Relaxed structures: amorphous Ti61Bi29W10 oxide

A learned potential made each cell by melting and quenching, and DFT then relaxed it at 0 K.

A cell of the glass, with its volume free (Bi10O66Ti21W3), relaxed in r2SCAN+rVV10:
100
Lattice="11.0595 0 0 0 11.0595 0 0 0 11.0595" pbc="T T T"
O 8.668 10.752 0.019
O 1.598 2.247 0.242
O 1.553 5.536 0.264
W 1.175 7.362 0.292
O 2.917 7.974 0.287
Bi 3.861 1.684 0.545
O 6.385 3.187 0.597
O 0.766 9.283 0.654
O 8.663 7.14 0.806
O 5.871 0.499 0.92
Ti 10.287 10.323 0.895
Ti 10.929 2.374 1.05
O 4.44 5.203 1.098
O 6.923 9.044 1.062
O 8.945 2.299 1.244
Ti 2.685 9.776 1.435
Ti 4.797 7.112 1.662
O 11.001 0.597 1.872
W 7.41 2.884 2.027
Bi 10.128 5.44 2.045
O 0.454 7.173 1.958
O 4.268 8.849 2.138
O 3.514 0.236 2.152
Ti 8.05 8.267 2.312
O 9.477 9.415 2.293
O 6.403 6.804 2.372
O 0.177 3.346 2.489
O 3.507 2.927 2.727
O 8.45 4.211 2.929
Ti 4.337 4.524 2.855
O 6.15 4.237 3.005
O 6.858 1.602 3.107
O 3.734 6.315 3.145
O 1.777 9.584 3.057
Bi 5.399 10.731 3.1
O 8.781 6.749 3.346
Ti 7.304 5.593 3.838
O 7.115 8.802 3.948
O 10.916 5.273 4.148
Bi 0.48 10.823 4.127
O 1.464 1.625 4.246
Ti 0.471 3.434 4.469
Bi 2.59 7.74 4.574
O 4.159 0.71 4.666
Ti 3.23 2.39 4.651
O 4.521 3.859 4.862
O 5.871 6.398 4.924
O 2.048 3.916 5.029
O 4.409 8.924 4.959
Ti 6.136 8.261 5.327
O 8.129 5.329 5.444
Bi 10.014 6.656 5.498
O 1.765 9.753 5.74
O 10.512 2.999 5.863
Ti 4.71 5.203 6.108
O 3.587 6.646 6.219
O 6.421 9.849 6.408
O 6.933 1.561 6.476
Bi 3.68 10.709 6.543
O 3.207 1.883 6.577
O 1.096 6.972 6.575
O 7.662 7.58 6.69
O 3.466 4.486 7.388
O 5.992 5.279 7.367
O 9.713 5.692 7.388
Ti 7.773 5.661 7.528
Bi 0.728 8.891 7.741
Ti 7.348 9.053 7.713
Ti 2.484 6.134 7.788
O 9.074 9.941 7.84
Bi 10.36 3.606 7.917
O 7.988 3.775 7.966
W 7.124 2.078 8.084
O 5.528 8.207 8.133
O 1.72 10.824 8.095
Ti 3.34 2.69 8.241
O 2.668 8.231 8.311
O 9.076 1.677 8.517
O 5.493 2.755 8.506
O 1.463 2.492 8.72
O 1.221 5.058 8.669
O 7.03 0.454 9.151
O 3.588 1.187 9.231
O 3.715 6.294 9.239
Ti 9.129 0.024 9.266
O 7.681 6.235 9.295
Ti 4.306 8.169 9.374
Ti 1.657 0.723 9.585
O 7.581 8.976 9.637
O 0.232 7.503 9.859
O 10.874 0.15 10.039
O 3.364 3.71 10.021
Bi 5.18 4.901 10.074
Ti 1.464 4.013 10.233
O 4.94 9.711 10.226
Ti 7.398 7.464 10.61
O 10.723 3.656 10.724
O 5.523 7.161 10.836
Ti 6.522 10.397 10.807
O 2.532 10.895 10.991

A cell of the glass, with its volume free (Bi10O67Ti20W4), relaxed in r2SCAN+rVV10:
101
Lattice="10.9565 0 0 0 10.9565 0 0 0 10.9565" pbc="T T T"
Ti 2.908 2.841 0.106
O 7.611 6.227 0.336
O 5.678 10.749 0.253
Ti 8.993 7.573 0.53
O 0.695 0.153 0.633
O 8.632 0.209 0.553
O 3.177 1.098 0.568
O 3.395 6.678 0.586
O 2.518 9.249 0.962
Ti 1.804 7.425 1.054
O 8.994 3.189 1.185
W 6.562 9.366 1.259
Bi 5.283 5.649 1.359
O 3.882 3.553 1.454
O 6.488 2.553 1.649
O 10.053 6.569 1.551
O 5.477 8.068 1.743
Bi 0.037 4.156 1.805
O 8.182 8.678 1.812
O 0.616 8.462 2.239
Ti 1.166 10.196 2.17
O 1.505 5.955 2.377
Bi 4.649 1.595 2.464
O 1.433 2.615 2.532
O 6.439 10.629 2.644
Bi 7.873 3.371 3.096
O 6.656 5.306 3.125
O 4.097 5.859 3.344
Ti 10.786 7.049 3.329
O 2.521 10.567 3.306
O 10.643 10.756 3.275
O 8.266 1.128 3.771
O 10.24 5.358 3.947
Ti 2.478 5.763 4.132
O 6.016 2.346 4.254
Ti 1.551 2.485 4.305
O 10.327 2.548 4.28
O 3.274 1.914 4.447
O 1.449 7.329 4.428
O 9.819 8.022 4.41
Ti 6.801 10.6 4.501
W 9.879 0.792 4.58
O 6.729 8.74 4.712
O 4.944 10.847 4.695
O 1.655 4.252 4.932
Bi 5.798 6.189 4.873
Ti 3.191 10.95 4.986
O 1.003 0.862 5.22
O 8.69 10.179 5.204
Ti 8.334 8.237 5.468
O 8.058 6.394 5.56
O 5.62 4.301 5.943
O 3.085 6.127 5.904
O 3.143 9.207 5.858
W 6.391 2.563 6.046
Bi 9.776 5.054 6.023
O 6.936 0.679 6.159
O 8.025 3.187 6.199
Ti 1.777 7.937 6.204
O 9.66 0.947 6.5
O 0.599 9.26 6.62
O 0.597 6.336 6.843
O 3.088 0.474 6.956
O 3.114 3.318 7.105
Ti 2.053 4.889 7.059
O 8.389 8.752 7.246
Ti 8.413 10.589 7.328
Bi 0.689 0.419 7.481
O 5.503 2.299 7.644
O 0.536 3.775 7.657
O 5.346 9.331 7.707
Ti 3.61 9.636 7.817
O 2.654 7.942 7.941
O 7.454 5.671 8.067
Ti 3.564 1.936 8.198
Bi 5.141 4.664 8.447
O 2.838 5.45 8.606
O 9.872 10.364 8.614
O 7.251 0.07 8.72
Bi 10.884 8.217 8.808
O 4.164 0.204 9.139
O 1.937 1.999 9.169
O 1.657 10.069 9.175
Ti 0.28 3.122 9.343
Ti 5.908 10.015 9.402
O 9.5 4.175 9.539
O 5.042 6.481 9.621
Ti 3.36 7.076 9.617
O 10.229 1.672 9.686
O 4.143 3.097 9.726
W 8.133 5.352 9.658
O 9.321 6.848 9.682
O 3.945 8.933 9.811
O 6.716 4.174 10.083
O 1.336 7.232 10.299
O 6.969 8.814 10.424
Ti 2.838 10.436 10.51
Ti 10.094 10.877 10.579
Bi 7.657 2.079 10.832
O 10.11 8.976 10.78
O 1.187 3.788 10.871

A cell of the glass, with its volume free (Bi10O66Ti21W3), relaxed in r2SCAN+rVV10:
100
Lattice="10.8927 0 0 0 10.8927 0 0 0 10.8927" pbc="T T T"
Ti 2.608 6.465 0.003
O 6.078 7.662 0.079
W 7.162 1.307 0.246
O 5.98 10.634 0.215
O 0.544 8.784 0.279
O 5.183 2.149 0.359
O 5.989 4.777 0.359
O 8.642 0.345 0.501
O 8.78 8.311 0.481
O 3.259 10.757 0.5
O 7.878 2.941 0.581
Ti 0.488 3.708 0.593
Ti 10.148 10.052 0.783
O 3.03 7.931 0.981
Ti 1.987 9.603 1.186
O 1.075 5.7 1.339
O 0.693 0.121 1.381
O 2.244 3.254 1.456
Ti 4.269 3.267 1.529
O 3.766 5.234 1.46
Ti 4.692 0.351 1.561
O 7.901 5.685 1.553
Bi 6.851 8.948 1.701
Ti 6.07 5.611 2.07
O 10.472 3.353 2.203
O 6.602 1.007 2.293
O 9.711 9.58 2.444
O 3.872 1.756 2.518
O 4.837 9.76 2.522
Ti 2.267 5.141 2.602
Bi 9.785 7.1 2.555
O 5.452 7.293 2.603
O 5.473 3.952 2.78
O 2.241 9.363 2.961
Ti 3.73 8.107 3.11
Bi 1.679 1.692 3.297
O 2.639 6.622 3.484
O 8.072 8.078 3.633
Ti 9.51 3.707 3.754
O 2.166 3.835 3.967
O 6.747 5.669 4.03
Ti 6.95 1.225 4.105
O 7.758 3.09 4.069
O 9.72 5.44 4.056
O 8.489 0.341 4.316
O 10.812 8.117 4.26
Ti 9.812 9.913 4.349
O 3.103 0.567 4.573
O 0.353 10.891 4.622
Ti 6.076 4.082 4.746
O 5.418 2.375 4.811
O 4.058 8.426 4.807
O 10.414 2.847 5.096
Bi 6.615 7.545 5.081
O 5.931 0.069 5.216
O 4.368 4.946 5.186
Bi 2.193 9.611 5.424
Ti 4.433 1.013 5.789
W 2.761 4.362 5.834
O 1.227 5.338 5.935
Bi 10.371 7.092 6.082
O 9.295 9.217 6.093
O 2.888 2.625 6.152
O 8.072 6.63 6.44
O 6.652 4.133 6.55
O 8.155 1.914 6.811
Ti 9.953 2.708 6.851
O 3.54 10.667 6.918
O 0.939 8.532 7.205
O 9.27 4.398 7.411
O 5.138 1.852 7.56
O 3.078 4.887 7.606
Bi 8.607 10.553 7.637
O 10.366 0.958 7.672
Ti 7.624 5.361 7.683
Ti 6.764 2.581 7.783
O 5.881 6.368 7.849
O 0.572 3.085 7.89
Bi 0.398 5.216 8.669
O 10.124 7.325 8.722
O 7.134 8.592 8.747
O 4.324 8.687 8.764
Ti 0.911 1.483 8.942
Bi 3.834 0.09 9.021
O 2.692 2.003 9.016
O 7.076 3.905 9.025
Ti 0.657 8.725 8.956
O 1.581 10.49 9.11
Bi 3.861 3.879 9.231
W 5.496 7.482 9.242
O 7.181 1.344 9.329
O 9.767 9.674 9.347
O 7.95 6.147 9.494
O 1.683 7.218 9.531
Ti 8.641 7.96 9.622
O 4.174 6.228 9.855
O 1.974 4.569 10.14
O 0.303 2.13 10.479
O 10.093 4.62 10.469
Ti 7.747 4.731 10.798

A cell of the glass, with its volume free (Bi10O66Ti21W3), relaxed in r2SCAN+rVV10:
100
Lattice="10.9668 0 0 0 10.9668 0 0 0 10.9668" pbc="T T T"
Bi 4.262 0.038 0.092
O 6.026 6.6 0.12
O 8.675 7.054 0.087
O 1.062 6.992 0.494
Ti 2.699 8.056 0.528
O 1.838 0.731 0.647
Ti 2.163 5.254 0.796
O 5.589 1.942 0.85
O 3.699 4.103 0.92
Bi 7.772 2.682 1.267
O 8.096 0.259 1.585
O 0.946 4.38 1.71
O 2.445 9.325 1.744
O 7.669 5.308 1.752
O 3.082 6.625 1.849
O 8.215 8.842 1.812
W 8.48 6.916 1.966
O 10.913 9.894 2.139
Ti 1.548 0.101 2.422
O 10.091 6.582 2.487
Ti 6.536 9.87 2.5
O 5.352 8.546 2.597
O 0.48 1.589 2.653
O 5.564 0.294 2.9
Bi 4.668 2.324 2.934
Ti 9.317 10.218 2.853
Ti 0.542 3.265 3.199
O 9.712 3.598 3.208
O 3.056 0.722 3.279
O 6.806 3.002 3.346
Bi 4.672 6.709 3.373
Bi 0.997 8.063 3.53
O 2.506 3.463 3.566
O 7.617 7.146 3.696
O 9.316 0.66 4.022
O 7.536 9.852 4.075
O 9.818 8.776 4.224
O 1.477 10.034 4.265
O 3.162 7.868 4.395
Bi 8.209 4.258 4.482
Bi 3.492 10.245 4.935
Ti 8.321 8.233 5.074
O 0.735 3.239 5.206
O 4.315 2.635 5.303
Ti 2.641 3.646 5.332
O 3.163 5.345 5.294
Ti 8.201 0.408 5.42
O 10.116 5.581 5.495
O 6.486 0.987 5.655
O 1.066 7.364 5.723
O 5.061 7.17 5.76
O 8.56 2.606 5.916
O 7.543 6.786 6.234
Ti 3.031 7.023 6.243
Ti 5.81 2.538 6.314
O 6.079 4.51 6.436
O 7.896 9.588 6.365
O 2.801 0.447 6.697
O 9.668 7.858 6.729
O 9.524 0.356 6.8
Bi 10.559 2.456 6.868
W 10.865 6.403 6.861
O 2.953 8.735 7.027
W 6.072 6.235 7.06
O 1.744 5.935 7.431
O 2.575 3.26 7.483
Ti 9.503 9.647 7.546
O 10.414 4.499 7.687
O 5.154 1.857 7.782
O 4.173 6.279 7.793
O 0.295 9.447 8.024
Ti 3.252 1.622 8.075
O 5.866 8.033 8.318
Ti 2.155 9.84 8.274
Bi 6.107 10.133 8.252
Ti 2.933 5.034 8.704
O 6.835 5.774 8.736
O 1.573 0.712 8.795
O 10.605 6.556 8.831
O 3.942 10.535 8.904
O 8.456 9.719 9.012
O 4.469 4.207 9.114
Ti 10.652 4.485 9.539
O 10.847 2.654 9.703
Ti 4.948 7.178 9.808
O 1.908 8.971 9.911
O 3.701 1.905 9.966
O 1.549 4.66 9.984
O 8.081 1.579 10.139
O 3.288 6.36 10.157
Bi 10.701 8.198 10.244
Ti 0.606 1.075 10.306
O 9.14 4.605 10.44
O 6.358 10.411 10.388
Ti 7.468 5.531 10.47
Ti 8.274 10.942 10.623
O 10.238 10.886 10.554
Ti 4.77 3.311 10.68
O 6.579 3.951 10.778
O 4.363 8.591 10.77

A cell of the glass, with its volume free (Bi10O69Ti21W4), relaxed in r2SCAN+rVV10:
104
Lattice="11.3184 0 0 0 11.3184 0 0 0 11.3184" pbc="T T T"
Ti 1.926 3.647 0.021
O 9.265 4.323 0.084
O 6.248 8.681 0.076
Bi 5.633 3.816 0.19
O 0.708 5.061 0.235
O 0.295 2.328 0.284
O 3.56 9.429 0.392
O 3.131 6.87 0.58
Ti 3.965 11.136 0.593
Ti 2.048 8.343 0.867
O 0.276 7.439 1.212
O 8.025 10.491 1.36
Ti 1.347 1.161 1.509
O 2.44 2.765 1.478
O 11.289 11.276 1.527
Ti 9.743 7.999 1.564
O 5.47 10.866 1.623
Ti 9.353 3.863 1.797
Ti 9.546 0.186 1.867
Ti 6.398 8.96 1.897
O 9.054 2.069 1.966
O 5.064 5.278 2.031
O 2.832 0.075 2.095
O 5.691 2.751 2.094
O 7.783 7.675 2.245
Ti 0.499 5.836 2.282
O 2.215 5.381 2.446
O 9.714 6.198 2.366
Ti 3.811 6.527 2.407
O 5.067 7.974 2.457
O 7.782 4.558 2.567
O 2.4 8.345 2.573
O 11.002 4.115 2.69
O 9.961 9.4 2.676
Bi 6.473 0.839 3.013
O 1 1.513 3.326
Ti 5.972 4.105 3.394
W 8.29 6.348 3.692
O 9.454 0.357 3.84
O 0.574 6.83 3.885
O 6.535 9.835 3.866
O 4.699 0.855 4.228
Bi 1.528 3.437 4.156
Bi 2.485 0.069 4.313
O 6.593 5.891 4.333
O 3.455 6.713 4.312
O 4.36 4.066 4.488
Ti 1.79 8.026 4.471
O 0.821 9.664 4.484
O 6.741 2.938 4.589
O 8.782 7.731 4.68
Bi 10.008 9.775 4.771
Bi 9.238 2.42 4.904
O 8.951 5.134 4.946
O 3.652 9.352 4.865
W 5.406 9.469 5.293
O 2.564 2.029 5.569
O 11.198 2.945 5.628
Ti 3.96 5.643 5.733
Bi 4.68 2.31 5.85
O 5.877 7.937 6.036
Ti 7.427 5.075 6.248
O 1.629 7.76 6.249
O 2.404 4.89 6.28
O 5.592 10.731 6.48
O 8.682 1.054 6.6
O 5.603 5.032 6.597
O 8.121 3.509 6.939
O 3.889 6.733 7.24
O 0.16 5.479 7.416
Bi 0.91 3.458 7.549
O 7.571 6.303 7.5
Ti 1.665 6.454 7.495
Ti 5.733 6.79 7.876
W 7.797 1.884 7.987
O 6.068 2.55 8.237
O 3.693 1.122 8.256
O 1.746 10.43 8.448
O 7.05 0.347 8.749
O 0.677 7.691 8.747
O 5.977 8.433 8.669
O 10.171 9.897 8.922
O 0.236 1.104 9.021
O 2.205 5.489 9.098
Ti 5.246 1.051 9.206
W 0.526 9.396 9.244
Ti 2.133 0.981 9.302
O 10.859 3.617 9.273
O 8.741 2.336 9.391
O 5.291 5.915 9.477
O 3.429 7.942 9.646
O 2.159 2.774 9.7
O 4.845 10.721 10.039
Bi 10.517 5.506 10.082
Ti 3.548 6.134 10.075
Ti 4.939 8.893 10.079
Ti 10.493 1.888 10.227
Bi 8.291 10.091 10.45
O 5.033 1.795 10.84
O 2.359 0.513 11.015
O 0.89 9.431 10.988
O 9.546 0.483 11.051
O 3.664 4.459 11.109
O 9.36 8.343 11.201

A cell of the glass, with its volume free (Bi10O66Ti21W3), relaxed in r2SCAN+rVV10:
100
Lattice="11.035 0 0 0 11.035 0 0 0 11.035" pbc="T T T"
O 9.726 6.802 0.049
Bi 2.899 5.859 0.126
O 4.995 8.364 0.127
Bi 6.472 6.671 0.675
O 7.811 8.548 0.827
O 6.428 10.84 0.781
O 6.474 4.258 0.95
W 0.072 7.233 1.033
Ti 4.647 9.846 0.977
O 10.632 1.372 1.149
O 8.411 2.651 1.092
O 3.128 3.866 1.298
O 1.239 5.746 1.373
O 10.871 9.008 1.43
Bi 1.128 10.876 1.799
O 3.28 9.199 2.157
Ti 7.42 9.813 2.19
Ti 7.815 4.191 2.288
O 8.022 5.995 2.252
O 8.81 10.88 2.383
O 2.751 1.333 2.549
O 5.371 6.961 2.598
Ti 9.454 1.679 2.756
O 10.705 6.916 2.844
O 5.55 9.825 2.755
W 3.1 3.115 2.902
O 9.526 3.69 3.015
O 4.823 2.395 3.371
Ti 4.407 8.257 3.388
O 7.81 8.653 3.61
O 10.921 1.359 3.703
O 6.799 4.217 3.78
O 1.562 3.22 3.915
Bi 10.106 8.778 3.914
O 3.729 4.55 4.028
O 1.041 9.916 4.084
O 8.162 1.564 4.168
Bi 10.878 4.969 4.171
Bi 7.177 6.685 4.324
O 3.117 7.231 4.281
Bi 4.032 0.41 4.428
Ti 5.45 3.634 4.893
O 9.464 6.493 5.041
O 5.469 8.406 4.966
Ti 0.524 2.046 5.393
Ti 3.424 5.908 5.395
O 5.914 0.092 5.515
O 2.113 0.812 5.667
O 4.026 2.31 5.658
Ti 7.48 1.242 5.766
O 10.354 3.39 5.835
O 5.246 5.294 5.802
O 1.722 5.413 5.937
Ti 1.139 10.168 5.902
O 6.457 2.752 6.039
O 10.747 0.587 6.117
O 10.647 8.858 6.074
O 2.836 9.363 6.147
Ti 6.526 9.397 6.223
O 7.611 7.825 6.464
O 8.051 10.532 6.478
O 1.567 2.875 7.078
Bi 9.611 7.195 7.097
O 8.547 1.971 7.24
W 3.241 2.129 7.341
O 8.192 4.973 7.282
O 3.479 6.692 7.267
Ti 3.659 8.561 7.511
O 5.414 9.009 7.604
Ti 9.334 3.614 7.701
Ti 1.58 5.782 7.771
Bi 6.331 6.054 7.818
Bi 9.69 0.152 7.987
O 3.797 0.477 7.964
O 4.164 3.406 8.017
O 0.985 10.305 7.983
O 10.992 4.748 8.086
O 1.009 7.417 8.069
O 10.512 2.219 8.832
O 2.962 9.143 9.074
Ti 0.948 3.309 9.215
O 2.218 1.899 9.319
O 2.21 4.929 9.344
O 10.083 8.878 9.273
Ti 0.936 8.997 9.286
O 7.456 9.854 9.319
O 7.657 7.118 9.355
O 5.943 4.848 9.534
Ti 2.745 0.096 9.563
O 8.569 3.636 9.62
O 6.236 1.885 9.776
Ti 8.452 8.497 10.081
Ti 7.113 0.37 10.243
O 8.862 0.788 10.246
Ti 6.856 3.526 10.301
O 1.247 10.44 10.521
Ti 9.772 2.366 10.843
O 0.225 3.543 10.808
O 1.422 7.627 10.76
O 3.827 0.107 10.962
